Relaxed structures: V3Bi on amorphous HfO2

The learned potential PET-MAD made the oxide and the electrode by melting and quenching. DFT then relaxed the atoms toward forces of 0.1 eV/Å.

A periodic stack of oxide and electrode (Bi16Hf42O84V47), relaxed in r2SCAN:
189
Lattice="10.5 0 0 0 10.5 0 0 0 26.5013" pbc="T T T"
O 8.825 3.152 0.125
Hf 3.867 5.779 0.097
Hf 5.368 0.221 0.305
O 1.205 2.244 0.818
O 6.952 9.274 0.843
Hf 6.864 7.117 0.935
O 0.093 7.813 1.173
O 5.528 5.716 1.501
O 8.958 0.856 1.615
O 3.341 4.341 1.601
O 0.559 4.733 1.556
O 3.153 6.918 1.684
O 4.533 9.553 1.743
Hf 10.287 9.721 1.942
O 1.76 9.893 1.851
O 5.959 1.18 2.121
O 8.479 6.503 2.233
Hf 1.859 3.277 2.451
Hf 10.439 6.3 2.57
Hf 3.068 8.728 2.781
O 6.437 7.724 2.875
Hf 6.717 9.705 2.91
Hf 4.263 5.53 3.044
O 8.772 8.955 3.196
O 2.825 1.745 3.433
Hf 9 1.92 3.405
O 1.181 7.588 3.61
O 10.423 0.326 3.715
Hf 4.82 1.718 3.658
O 0.229 3.053 3.668
O 5.138 3.774 3.732
O 2.478 4.745 4.018
O 4.093 7.288 4.135
O 7.91 3.418 4.215
Hf 7.981 7.134 4.216
O 5.118 10.279 4.21
O 7.71 0.615 4.26
O 9.559 5.648 4.366
O 2.396 9.662 4.618
Hf 1.369 1.034 5.046
O 6.403 6.028 5.006
O 7.123 8.827 5.126
Hf 9.116 9.969 5.387
Hf 6.274 3.961 5.465
O 9.685 8.022 5.479
Hf 1.257 8.207 5.507
O 9.791 1.852 5.554
O 5.639 1.955 5.585
Hf 9.546 3.928 5.578
O 2.317 2.525 6.002
Hf 2.527 4.479 5.963
Hf 4.654 7.058 6.02
Hf 6.111 10.388 6.043
O 0.549 10.062 6.238
O 4.493 4.917 6.3
O 2.617 6.857 6.308
O 0.642 4.725 6.615
O 7.881 4.147 6.71
O 4.748 8.985 6.758
O 7.961 10.404 6.99
V 0.028 4.837 8.445
Bi 6.798 6.848 8.414
V 8.512 4.473 8.558
V 5.371 9.217 8.613
V 7.378 9.629 8.637
Bi 6.714 2.012 9.272
V 9.29 7.056 9.519
Bi 3.833 0.871 9.893
Bi 10.369 2.517 9.909
Bi 1.56 6.491 10.076
Bi 9.397 9.814 10.573
V 7.169 5.13 10.786
V 9.689 5.123 10.973
Bi 4.467 5.17 11.008
V 7.633 7.506 11.174
Bi 4.876 8.45 11.284
V 6.742 0.191 11.4
V 5.005 2.515 11.681
V 7.913 3.025 11.679
V 2.156 3.82 11.887
V 10.185 7.489 11.921
Bi 1.378 1.099 12.841
V 10.223 3.279 12.816
V 4.114 0.104 12.917
V 8.847 0.781 13.038
V 0.942 5.447 13.052
V 8.575 5.585 13.075
V 6.152 6.675 13.197
V 8.559 8.668 13.174
V 6.171 4.201 13.27
V 6.307 1.526 13.36
Bi 2.016 8.073 13.425
V 6.387 9.326 13.623
V 3.713 4.926 13.713
V 3.794 2.325 13.952
V 8.216 3.053 14.262
V 10.056 7.111 14.532
V 1.724 3.405 14.628
V 10.085 4.556 15.149
V 7.411 7.575 15.123
V 4.17 8.28 15.097
V 2.249 10.437 15.156
V 4.946 0.329 15.275
V 7.678 0.66 15.282
V 10.219 1.686 15.341
V 7.673 5.25 15.416
V 5.211 5.813 15.394
V 5.85 2.942 15.454
V 1.846 5.883 15.472
V 9.529 9.577 15.513
V 1.378 8.267 16.144
V 3.749 4.08 16.391
V 3.231 1.876 16.468
V 8.439 2.851 16.816
V 3.498 9.627 16.961
Bi 6.442 9.194 17.126
Bi 9.657 6.747 17.21
V 6.009 1.452 17.419
Bi 0.962 3.571 17.378
Bi 3.463 6.901 17.549
Bi 0.893 0.132 17.617
V 8.52 0.747 17.627
Bi 6.34 4.52 17.788
O 5.461 1.526 19.326
O 8.544 0.265 19.6
Hf 4.309 3.131 19.658
O 5.915 9.146 20.119
O 0.274 5.359 20.197
O 3.044 4.655 20.272
O 7.826 6.794 20.303
Hf 6.661 0.371 20.449
O 5.112 6.649 20.444
Hf 1.264 3.712 20.527
Hf 10.229 0.164 20.688
O 2.911 2.095 20.683
O 10.469 2.159 20.889
O 1.684 10.066 21.052
O 5.416 3.998 21.19
Hf 9.357 6.17 21.268
Hf 6.447 7.746 21.375
O 10.015 8.575 21.371
Hf 4.108 5.678 21.733
O 7.411 1.75 21.851
O 8.786 4.267 21.92
Hf 3.164 0.598 22.122
O 5.105 0.604 22.056
O 2.366 6.556 22.234
Hf 1.429 8.326 22.188
O 7.279 9.647 22.329
Hf 6.931 3.581 22.388
O 1.139 3.726 22.532
O 9.799 0.467 22.622
O 8.088 7.177 22.893
O 3.164 9.18 22.896
Hf 9.913 2.561 22.977
O 0.028 6.479 23.007
O 5.09 7.201 23.007
O 3.564 4.508 23.404
Hf 9.035 9.033 23.363
Hf 6.63 0.712 23.662
O 5.643 2.604 23.841
Hf 1.572 5.316 23.826
O 2.669 1.414 23.912
O 0.619 8.95 23.853
O 7.163 4.834 23.958
O 8.146 2.396 24.124
O 10.024 4.249 24.326
Hf 8.876 6.052 24.478
Hf 4.187 8.281 24.473
Hf 3.848 3.009 24.717
O 8.187 10.315 24.676
O 5.322 9.981 24.814
O 0.156 1.865 24.991
O 2.706 6.822 25.065
O 9.224 7.932 25.139
O 2.212 4.09 25.491
Hf 7.032 3.697 25.603
O 0.356 6.002 25.613
O 2.517 9.337 25.662
Hf 0.763 8.047 25.756
Hf 1.835 0.722 25.867
O 5.047 4.155 25.922
Hf 8.916 1.127 26.035
O 6.772 1.536 26.024
O 5.189 7.271 26.007
Hf 0.238 3.825 26.229
O 7.771 5.657 26.202
O 3.742 1.435 26.295
O 0 10.149 26.373

A periodic stack of oxide and electrode (Bi16Hf42O84V47), relaxed in r2SCAN:
189
Lattice="10.5 0 0 0 10.5 0 0 0 26.6545" pbc="T T T"
O 0.606 1.02 0.023
O 6.524 9.132 0.076
O 4.523 1.24 0.159
O 9.263 8.052 0.243
Hf 7.473 0.359 0.371
O 6.978 2.282 0.78
O 0.976 5.856 0.788
Hf 2.44 7.539 0.815
O 3.685 9.181 0.884
O 4.427 3.492 1.407
O 9.077 0.043 1.604
O 2.374 1.205 1.639
O 6.968 7.235 1.649
O 9.448 3.331 1.712
O 4.092 6.725 1.779
Hf 5.391 8.516 1.777
O 1.175 8.545 1.909
Hf 0.258 1.511 1.96
Hf 9.752 8.481 2.211
O 6.183 10.399 2.204
Hf 4.289 1.552 2.264
O 6.467 4.791 2.31
Hf 0.146 4.906 2.419
O 9.268 6.465 2.533
Hf 7.575 3.165 2.704
Hf 4.271 4.903 2.825
O 1.004 3.088 3.015
O 2.286 5.403 3.288
Hf 7.264 6.354 3.494
O 6.063 1.983 3.608
O 3.683 0.244 3.711
O 0.484 0.408 3.654
O 8.386 8.902 3.711
O 3.656 3.008 3.849
O 5.728 8.078 3.804
O 8.656 1.69 3.88
Hf 7.265 0.169 4.059
O 8.246 4.522 4.081
O 0.389 8.159 4.212
O 0.234 5.13 4.461
O 5.413 5.405 4.455
Hf 1.827 3.518 4.817
O 2.952 8.039 4.836
Hf 2.007 9.913 4.771
Hf 1.583 6.527 5.135
O 8.149 6.845 5.29
Hf 10.076 1.19 5.366
Hf 4.31 1.415 5.413
O 5.857 10.436 5.441
O 2.042 1.606 5.451
Hf 9.451 8.46 5.524
Hf 4.781 8.558 5.569
O 8.549 10.392 5.758
O 10.254 3.134 5.91
O 2.615 5.031 5.932
Hf 9.098 5.016 5.869
O 0.479 9.939 6.118
O 3.51 10.12 6.213
O 4.747 3.05 6.42
Hf 5.381 4.972 6.382
O 10.425 6.73 6.383
O 7.279 4.638 6.645
O 5.083 7.01 6.694
Bi 1.676 6.97 9.092
Bi 7.596 6.133 9.494
Bi 5.309 10.299 9.835
Bi 3.606 3.088 9.922
Bi 9.064 3.272 9.936
V 9.477 8.198 10.045
Bi 0.453 0.3 10.148
V 8.075 0.587 10.26
V 3.858 7.912 10.55
V 10.312 5.634 10.724
V 6.348 2.614 11.073
V 5.314 6.122 11.089
V 6.866 8.361 11.174
V 2.132 5.238 11.32
V 2.74 9.819 11.521
V 0.89 8.121 11.597
V 9.041 9.605 11.912
V 8.845 6.88 12.096
V 6.844 0.339 12.176
V 4.353 1.221 12.207
V 9.271 1.82 12.331
V 1.999 2.259 12.264
V 4.493 4.075 12.288
V 7.692 4.604 12.361
V 4.84 8.837 12.591
V 10.296 4.237 12.785
V 3.407 6.645 12.765
V 0.708 0.052 13.029
V 6.425 2.72 13.317
V 6.207 6.346 13.367
V 0.634 6.354 13.44
V 7.313 8.533 13.629
V 2.218 4.315 13.66
V 2.012 8.435 13.983
V 9.85 8.514 13.978
V 8.71 0.446 14.114
V 2.966 0.072 14.163
V 3.744 2.35 14.39
V 0.919 2.111 14.536
V 8.769 6.028 14.533
V 4.588 4.807 14.613
Bi 5.752 0.121 14.73
Bi 8.675 3.151 14.892
V 4.705 7.574 14.895
V 2.528 6.239 15.261
V 0.408 4.744 15.589
V 0.664 10.134 15.602
V 6.674 5.269 15.864
V 7.153 7.495 15.898
V 0.243 7.396 15.956
V 2.66 3.765 16.138
V 2.524 8.535 16.378
Bi 8.653 9.655 16.629
Bi 5.34 3.1 16.86
Bi 2.928 0.908 16.981
V 4.591 5.974 16.956
Bi 0.299 2.376 17.361
Bi 8.858 5.823 17.537
Bi 5.14 8.651 17.553
Bi 1.889 5.87 17.964
Bi 0.665 9.041 18.374
V 5.898 4.799 18.984
V 6.476 6.636 19.092
O 7.117 10.285 19.924
O 8.832 2.954 19.951
O 1.922 2.93 20.115
O 5.29 2.132 20.354
O 5.092 7.514 20.419
Hf 7.396 1.599 20.517
Hf 3.2 1.489 20.611
O 5.063 4.689 20.732
Hf 8.401 4.877 20.784
O 7.483 6.73 20.83
O 3.882 10.132 20.801
Hf 5.613 9.366 20.857
O 1.22 0.667 21.026
Hf 0.213 2.573 21.001
O 10.402 4.745 20.995
O 2.243 6.183 21.031
Hf 4.061 6.237 21.56
O 9.761 7.86 21.575
O 9.118 1.06 21.725
O 7.38 3.679 22.025
Hf 0.128 9.758 21.999
Hf 0.599 6.361 22.111
Hf 5.345 3.196 22.18
O 6.46 1.198 22.3
O 3.536 2.229 22.434
O 1.628 8.422 22.354
Hf 7.974 7.514 22.653
O 6.265 8.852 22.737
O 8.935 5.666 22.848
O 0.767 2.65 22.945
O 4.022 4.666 23.014
O 8.841 9.477 23.209
O 4.017 7.285 23.387
O 6.432 5.941 23.501
Hf 7.946 0.851 23.57
O 1.448 5.259 23.604
Hf 2.476 3.415 23.85
O 0.546 10.36 23.918
Hf 7.722 4.432 24.135
O 8.801 2.59 24.235
O 6.033 3.126 24.224
Hf 2.373 8.288 24.202
O 0.254 7.379 24.286
Hf 4.691 5.763 24.727
Hf 5.678 9.064 24.74
O 7.873 7.951 24.766
O 3.768 9.654 24.793
O 2.353 1.662 24.923
Hf 0.178 1.773 24.86
O 6.519 0.384 24.967
Hf 9.807 8.987 25.157
O 0.783 3.643 25.429
O 8.959 0.353 25.501
O 3.769 4.059 25.454
Hf 0.505 5.584 25.462
O 8.944 5.456 25.585
O 2.68 6.69 25.558
O 5.468 7.285 25.787
O 6.426 4.928 25.931
O 1.472 9.01 25.977
Hf 5.349 3.031 26.235
Hf 2.635 0.323 26.42
Hf 7.476 6.804 26.388

A periodic stack of oxide and electrode (Bi16Hf42O84V47), relaxed in r2SCAN:
189
Lattice="10.5 0 0 0 10.5 0 0 0 26.84" pbc="T T T"
Hf 3.257 7.063 0.012
Hf 2.814 10.127 0.272
O 1.017 0.576 0.35
O 5.961 0.822 0.412
Hf 0.955 4.623 0.404
Hf 6.404 9.369 0.693
O 9.933 6.483 0.906
O 7.331 5.301 1.071
O 7.918 2.295 1.328
O 10.111 3.56 1.433
O 1.883 6.222 1.352
O 7.485 7.792 1.402
Hf 9.974 1.264 1.525
O 4.459 6.211 1.546
O 4.834 2.848 1.65
O 2.581 3.888 1.713
O 2.605 8.747 1.863
O 3.502 0.574 2.028
Hf 0.581 7.863 1.972
O 10.047 9.715 2.127
Hf 8.347 4.17 2.321
O 5.229 8.747 2.314
Hf 6.234 1.569 2.365
O 7.229 10.323 2.442
Hf 6.101 6.879 2.574
O 1.114 1.65 2.707
Hf 3.128 2.374 2.989
Hf 2.971 5.595 3.102
Hf 3.798 9.579 3.458
O 9.277 1.183 3.58
O 7.194 2.915 3.636
O 6.95 5.364 3.635
O 1.669 7.093 3.616
O 9.535 5.002 3.711
O 9.783 7.763 3.696
Hf 8.588 9.534 3.782
O 4.892 0.978 3.974
O 4.258 3.845 4.123
O 4.429 6.772 4.084
O 7.306 7.957 4.088
O 1.996 9.698 4.408
Hf 0.702 0.877 4.537
O 1.812 4.532 4.461
O 2.39 1.941 4.84
Hf 8.397 6.384 4.869
Hf 8.248 2.151 5.217
Hf 0.921 8.021 5.238
O 7.427 0.293 5.329
Hf 6.091 4.415 5.329
O 10.122 9.731 5.303
O 4.732 9.241 5.47
O 10.228 2.359 5.649
Hf 0.129 4.436 5.612
O 8.321 4.283 5.772
Hf 5.394 0.709 5.933
O 6.581 6.308 6.008
O 10.178 6.455 5.968
Hf 4.529 7.191 6.032
O 6.421 2.551 6.112
Hf 3.092 3.485 6.083
O 2.589 7.471 6.22
O 4.409 5.049 6.385
O 4.039 1.836 6.773
O 1.457 4.025 6.996
Bi 5.625 6.313 9.787
Bi 5.648 0.731 9.868
Bi 3.71 3.872 9.996
Bi 3.518 8.507 10.063
Bi 7.344 3.287 10.886
Bi 0.506 4.196 10.988
Bi 7.387 9.007 11.183
Bi 2.417 0.918 11.316
Bi 9.644 0.796 11.591
Bi 0.462 7.804 11.669
V 2.86 6.159 11.997
V 4.956 2.255 12.28
V 5.155 4.878 12.321
Bi 8.11 6.116 12.333
V 4.97 10.142 12.43
V 5.049 7.377 12.467
V 2.914 3.649 12.693
V 2.96 8.744 12.838
V 7.006 0.93 13.068
V 9.182 3.153 13.249
V 0.829 2.401 13.403
V 0.877 5.075 13.633
V 0.888 10.167 13.63
V 7.104 3.85 13.737
V 3.045 1.262 14.046
V 6.753 8.694 13.954
V 9.237 8.175 14.095
V 3.52 5.861 14.266
V 1.296 7.593 14.384
V 9.296 0.861 14.479
V 6.197 6.069 14.528
V 4.891 3.309 14.615
V 4.415 8.493 14.757
V 5.269 0.578 14.855
V 9.238 5.782 14.917
V 2.347 3.581 15.216
V 7.521 2.142 15.391
V 2.308 9.748 15.596
V 10.028 3.599 15.676
V 1.013 1.359 15.822
V 10.156 9.6 15.904
V 7.168 9.992 15.899
V 1.237 5.582 16.141
V 7.844 7.448 16.104
V 7.008 4.544 16.325
V 2.95 7.362 16.523
V 3.406 1.666 16.63
V 4.555 4.66 16.59
V 5.33 7.194 16.661
V 0.237 7.758 16.733
V 5.783 2.033 16.838
V 4.441 9.756 16.94
Bi 9.024 1.25 17.536
Bi 9.214 5.601 17.802
Bi 1.468 3.313 17.969
V 1.748 9.531 18.248
V 3.636 5.341 18.369
Bi 6.76 8.925 18.479
V 6.439 5.839 18.573
V 1.618 6.727 18.636
V 3.548 8.105 18.887
V 5.844 3.711 18.996
Bi 4.281 0.954 19.078
O 4.221 4.247 20.015
O 1.16 10.199 20.05
O 1.015 6.449 20.405
O 6.697 6.458 20.458
O 6.878 2.817 20.59
O 9.578 4.269 20.726
O 3.535 8.224 20.798
Hf 4.547 6.265 21.034
Hf 0.938 4.56 21.121
Hf 7.679 4.665 21.109
Hf 0.846 8.384 21.069
O 9.396 8.582 21.138
O 1.963 2.823 21.21
Hf 7.562 8.084 21.537
Hf 4.674 9.799 21.639
O 6.625 10.282 21.582
Hf 1.021 0.997 21.739
Hf 4.042 3.234 21.854
O 3.515 0.999 22.02
O 9.551 1.272 21.957
O 2.998 5.287 22.106
Hf 7.526 1.61 22.215
O 5.59 4.769 22.197
O 5.385 7.782 22.289
O 8.347 6.292 22.404
O 1.445 9.621 22.597
O 7.871 3.577 22.975
O 5.515 2.25 23.076
O 0.604 4.606 23.102
O 0.667 7.227 23.071
O 7.346 8.597 23.485
O 1.613 1.674 23.621
O 4.651 9.872 23.715
O 3.535 3.498 23.943
Hf 9.7 5.937 23.866
Hf 3.636 1.132 24.071
Hf 6.335 4.333 24.099
Hf 2.387 5.247 24.138
O 7.63 0.871 24.292
Hf 5.456 8.018 24.348
Hf 1.191 8.592 24.49
O 5.505 6.079 24.633
O 3.006 7.261 24.637
O 10.316 10.151 24.67
Hf 8.458 9.509 24.864
O 8.136 5.284 25.121
O 9.536 7.666 25.123
O 2.378 10.243 25.062
Hf 0.711 1.427 25.377
O 0.715 5.517 25.415
O 5.944 3.225 25.787
O 6.953 8.208 25.847
O 3.727 1.428 26.138
O 9.488 2.04 26.145
O 3.252 5.142 26.122
Hf 7.455 1.74 26.151
O 1.718 3.072 26.192
O 4.49 8.747 26.507
O 1.576 8.336 26.589
Hf 3.965 3.297 26.727
Hf 8.25 6.641 26.676
O 8.178 10.303 26.7

A periodic stack of oxide and electrode (Bi16Hf42O84V47), relaxed in r2SCAN:
189
Lattice="10.5 0 0 0 10.5 0 0 0 26.6509" pbc="T T T"
O 9.94 0.161 0.162
O 9.277 8.117 0.174
O 5.283 0.577 0.28
Hf 3.407 2.097 0.391
Hf 3.35 7.253 0.387
Hf 7.57 7.092 0.806
O 1.473 1.463 0.855
O 4.384 5.578 0.902
O 7.646 10.367 1.093
O 9.049 2.83 1.231
O 3.269 9.191 1.219
O 9.351 5.889 1.332
O 1.583 6.468 1.371
Hf 7.034 1.878 1.462
O 5.234 2.958 1.486
O 5.548 7.727 1.475
O 6.948 5.274 1.761
Hf 5.296 9.757 1.783
O 0.905 9.497 1.997
O 2.719 3.758 2.101
Hf 9.391 9.523 2.177
O 3.673 1.058 2.279
Hf 8.794 4.4 2.587
O 7.872 8.103 2.567
Hf 5.301 5.916 2.81
O 6.254 0.599 2.978
Hf 1.871 5.387 3.019
O 7.467 2.949 3.236
Hf 2.392 10.178 3.158
O 3.492 6.627 3.302
O 9.366 0.497 3.42
O 0.187 4.098 3.373
Hf 3.789 2.746 3.47
O 4.38 9.513 3.614
O 9.859 8.227 3.948
O 5.178 4.284 3.982
O 1.964 1.446 4.134
O 5.932 7.14 4.325
O 8.254 5.338 4.428
Hf 7.987 7.531 4.537
O 2.592 3.995 4.758
O 1.331 6.319 4.763
O 2.206 8.905 4.767
Hf 5.775 0.098 4.95
Hf 0.77 2.893 4.895
O 4.871 1.964 5.029
Hf 6.593 3.201 5.069
Hf 4.086 7.929 5.054
O 7.524 9.419 5.11
Hf 8.952 0.465 5.335
O 9.488 2.424 5.483
Hf 0.507 8.101 5.601
O 7.148 1.38 5.709
O 4.887 9.328 6.135
O 10.372 9.908 6.141
Hf 2.337 5.355 6.341
O 9.137 7.056 6.29
O 0.435 4.381 6.393
Hf 9.001 4.971 6.525
O 3.789 6.624 6.478
O 7.24 4.047 6.771
O 1.145 6.86 7.29
V 9.772 7.098 8.318
V 0.625 5.088 8.445
Bi 1.578 2.388 8.508
Bi 7.608 0.82 8.804
V 2.387 7.24 8.812
V 7.583 3.833 8.924
Bi 4.898 2.843 9.03
Bi 6.692 6.952 9.062
Bi 4.418 9.324 9.079
Bi 0.469 9.45 9.221
V 9.411 2.75 9.761
V 2.917 4.965 9.756
V 9.1 5.555 9.897
V 1.06 6.883 10.562
V 3.297 1.219 10.698
V 8.795 8.125 10.673
V 5.995 4.755 10.805
V 4.055 6.726 10.845
V 0.853 1.077 10.872
V 0.703 3.946 10.945
V 6.63 9.525 11.008
V 8.874 0.107 11.129
V 7.062 2.526 11.133
V 2.698 9.44 11.224
V 4.25 3.479 11.909
V 8.641 4.279 11.9
V 7.226 6.61 12.05
V 0.113 9.166 12.096
V 2.316 5.227 12.281
V 10.117 6.463 12.361
V 10.005 1.973 12.485
V 4.34 0.597 12.822
V 2.287 2.45 12.794
V 2.245 7.791 12.764
Bi 5.129 8.357 12.983
V 8.24 8.473 13.142
Bi 7.252 0.807 13.296
V 6.537 4.414 13.356
V 4.298 5.747 13.438
V 1.608 10.484 13.413
V 0.308 4.219 13.559
V 4.963 2.561 14.241
V 8.677 5.815 14.248
V 8.778 3.035 14.31
V 9.742 10.456 14.327
V 1.676 6.263 14.515
V 0.267 8.232 14.549
V 2.912 3.96 14.674
V 6.431 6.485 14.702
V 0.793 2.133 14.855
V 3.231 1.144 14.994
V 3.063 8.691 14.984
Bi 5.612 0.062 15.96
Bi 8.311 8.1 16.046
V 1.187 10.366 16.069
Bi 6.974 4.217 16.174
Bi 0.096 4.723 16.36
Bi 3.874 6.079 16.427
V 1.389 7.695 16.629
Bi 9.305 1.286 16.777
Bi 2.585 2.528 17.247
V 10.323 9.171 17.498
Bi 3.272 9.688 17.704
O 0.273 9.068 19.353
O 8.734 1.075 19.726
O 5.509 2.064 19.948
Hf 0.009 0.594 20.158
O 0.547 2.613 20.194
O 1.522 6.139 20.286
O 7.843 3.844 20.487
Hf 7.306 1.987 20.745
Hf 0.02 7.492 20.733
O 8.402 7.328 20.815
O 3.984 8.073 20.819
O 3.118 4.116 20.862
Hf 1.05 4.244 21.089
Hf 3.706 6.16 21.091
O 6.533 10.003 21.231
O 5.611 5.673 21.347
O 3.457 0.709 21.379
Hf 4.312 2.539 21.417
O 9.494 9.746 21.533
Hf 7.616 5.445 21.574
O 9.886 5.455 21.71
Hf 4.65 9.62 21.839
O 0.94 0.843 22.092
Hf 7.79 8.76 22.179
O 0.877 7.967 22.349
O 8.343 1.523 22.524
O 6.032 2.676 22.498
O 3.05 6.123 22.964
O 3.18 2.688 23.208
O 1.072 4.14 23.166
O 7.534 6.865 23.178
Hf 9.897 0.452 23.259
O 3.02 9.219 23.345
O 8.05 4.269 23.395
O 5.824 8.726 23.368
O 4.693 0.573 23.511
Hf 2.572 0.752 23.454
Hf 9.898 4.984 23.812
Hf 1.987 7.573 23.944
O 8.84 9.345 23.931
Hf 7.321 2.413 24.067
Hf 2.99 4.28 24.486
O 10.482 6.753 24.46
Hf 6.018 6.969 24.506
O 0.903 0.205 24.645
O 4.936 5.281 24.676
O 9.382 1.959 24.767
O 6.949 0.505 24.889
Hf 5.101 10.024 25.077
O 4.288 7.982 25.4
O 2.287 5.961 25.53
O 3.171 0.453 25.641
O 4.34 3.178 25.639
O 1.878 3.104 25.768
O 10.18 4.53 25.815
Hf 8.326 9.823 25.82
O 7.071 5.898 25.893
O 6.797 8.473 25.897
O 1.55 8.2 25.98
O 7.037 2.907 26.136
Hf 10.459 2.493 26.406
Hf 5.717 4.405 26.485
Hf 0.215 6.457 26.498
Hf 1.45 10.116 26.609

A periodic stack of oxide and electrode (Bi16Hf42O84V47), relaxed in r2SCAN:
189
Lattice="10.5 0 0 0 10.5 0 0 0 26.9089" pbc="T T T"
Hf 6.32 3.968 0.037
Hf 1.525 1.383 0.278
O 8.178 5.202 0.315
Hf 8.107 1.068 0.642
Hf 0.229 8.554 0.588
O 9.995 1.979 0.846
O 6.231 2.139 1.147
O 1.483 10.088 1.228
O 10.453 4.666 1.437
O 9.281 9.825 1.357
O 7.183 7.311 1.462
O 1.759 7.675 1.608
O 2.566 5.265 1.686
O 6.823 10.13 1.708
O 4.226 9.647 1.831
O 6.174 4.734 1.963
O 9.821 7.259 2.012
O 1.703 2.284 2.196
Hf 8.146 5.415 2.341
O 8.222 3.238 2.419
Hf 8.191 8.543 2.571
Hf 10.238 3.06 2.73
Hf 1.052 6.021 2.71
Hf 2.538 9.153 2.844
Hf 6.052 3.005 3.062
O 4.451 1.473 3.189
Hf 5.616 10.342 3.322
O 9.683 4.984 3.686
O 7.979 6.803 3.848
Hf 2.732 2.345 3.887
O 1.84 0.203 3.971
O 1.496 4.158 4.039
O 6.894 1.448 4.092
O 1.735 7.582 4.079
O 4.386 3.675 4.236
O 7.233 9.298 4.231
O 9.778 1.858 4.274
O 4.299 9.04 4.286
O 7.132 4.208 4.74
O 10.047 9.155 5.058
Hf 8.631 5.653 5.408
Hf 0.397 0.535 5.459
Hf 8.023 2.349 5.574
O 1.655 2.186 5.663
O 0.215 6.066 5.79
Hf 0.955 7.908 5.907
Hf 5.031 4.316 6.012
O 5.383 6.272 5.955
Hf 4.656 8.08 6.039
Hf 1.05 4.15 6.087
Hf 8.063 9.202 6.062
O 9.437 3.77 6.187
O 8.863 0.617 6.34
O 6.153 2.621 6.499
O 8.351 7.322 6.462
O 3.057 4.367 6.606
O 2.803 7.732 6.632
O 6.121 9.376 6.707
O 1.548 10.022 6.825
V 5.013 1.993 7.932
V 2.743 0.618 8.177
V 5.079 10.012 8.247
V 3.415 3.398 8.349
V 2.741 8.909 8.29
Bi 1.242 5.67 8.871
Bi 10.208 8.589 8.906
Bi 7.473 1.343 9.136
Bi 7.725 5.009 9.148
Bi 0.552 2.228 9.17
Bi 4.85 7.398 9.432
V 5.606 3.385 10.108
V 4.905 1.181 10.469
V 3.497 4.89 10.542
V 7.585 7.522 10.522
V 1.451 10.272 10.54
V 6.374 9.705 10.591
V 3.67 9.691 10.721
V 2.92 2.413 10.757
V 9.675 5.993 10.834
V 1.935 7.551 10.881
V 9.313 0.491 11.017
V 9.045 3.106 10.981
V 5.687 5.558 11.329
V 1.052 4.555 11.441
V 9.677 8.505 11.519
V 7.089 1.692 12.027
V 0.63 1.848 12.127
V 7.558 4.474 12.15
V 5.314 7.916 12.407
V 4.913 3.295 12.547
V 7.636 9.643 12.644
V 2.813 0.868 12.652
V 8 6.949 12.69
V 5.166 0.051 12.815
V 3.32 5.979 12.778
V 2.477 3.602 12.905
V 2.758 8.652 12.888
V 0.414 9.7 12.91
V 0.353 6.838 12.965
V 9.828 4.164 13.129
V 9.145 1.284 13.489
V 5.999 5.695 13.829
V 6.657 8.259 14.496
V 9.137 8.833 14.466
V 6.934 0.355 14.63
V 1.439 5.463 14.597
Bi 7.248 3.237 14.681
V 8.934 6.29 14.721
V 4.025 9.5 14.743
V 1.217 10.374 14.805
V 4.011 4.802 14.935
V 1.418 7.899 14.912
Bi 0.823 2.614 15.023
V 4.062 7.156 14.954
Bi 4.114 1.823 15.069
Bi 9.127 0.573 16.469
Bi 6.429 6.128 16.594
Bi 10.079 4.977 16.944
Bi 9.854 8.106 17.045
Bi 5.826 9.346 17.005
Bi 2.669 5.896 17.229
Bi 2.529 9.22 17.237
O 7.464 5.195 19.489
O 2.745 2.03 20.273
O 0.552 6.318 20.408
Hf 7.333 6.933 20.362
O 5.409 7.281 20.518
O 8.926 8.237 20.64
O 7.693 1.608 20.719
O 0.142 10.175 20.714
Hf 2.128 0.224 20.782
O 9.615 3.777 20.782
O 2.415 8.662 20.836
Hf 7.672 3.713 20.856
O 4.213 10.438 20.908
O 5.49 3.048 21.028
Hf 0.433 8.103 21.118
O 6.677 9.69 21.052
Hf 0.702 4.651 21.425
Hf 5.868 1.027 21.537
O 2.852 4.949 21.477
Hf 8.602 10.264 21.508
Hf 4.469 8.572 21.589
Hf 3.563 3.067 21.715
O 7.548 5.846 21.963
O 1.417 2.879 22.291
O 1.939 0.217 22.798
O 9.478 1.169 22.932
O 7.734 3.558 22.91
O 4.418 1.672 23.011
O 0.574 8.182 23.139
O 7.017 0.763 23.186
O 0.843 5.58 23.227
O 8.601 9.179 23.177
O 5.02 5.945 23.324
O 3.23 7.793 23.256
Hf 2.97 5.647 23.398
O 5.369 9.043 23.387
Hf 0.653 1.712 23.658
Hf 6.913 5.286 23.775
O 3.296 3.753 23.954
Hf 8.048 2.156 24.328
Hf 2.012 9.26 24.281
O 7.007 7.39 24.355
Hf 7.137 9.568 24.381
Hf 10.32 6.874 24.62
O 9.943 2.935 24.716
O 6.193 3.375 24.792
O 8.733 5.538 24.839
Hf 4.861 7.513 24.773
Hf 4.462 2.32 24.958
O 1.158 0.49 25.29
O 3.275 6.248 25.387
O 5.725 0.745 25.458
O 3.626 9.105 25.563
O 8.248 0.373 25.689
O 1.077 8.207 25.66
O 5.965 5.765 25.866
O 0.648 5.646 25.976
O 9.204 7.95 26.077
O 6.086 8.643 26.188
O 8.028 2.868 26.351
O 1.434 3.266 26.399
Hf 9.87 4.086 26.407
Hf 7.497 6.994 26.398
O 3.453 1.223 26.54
O 4.298 3.735 26.596
Hf 2.615 4.869 26.713
Hf 4.761 10.148 26.824
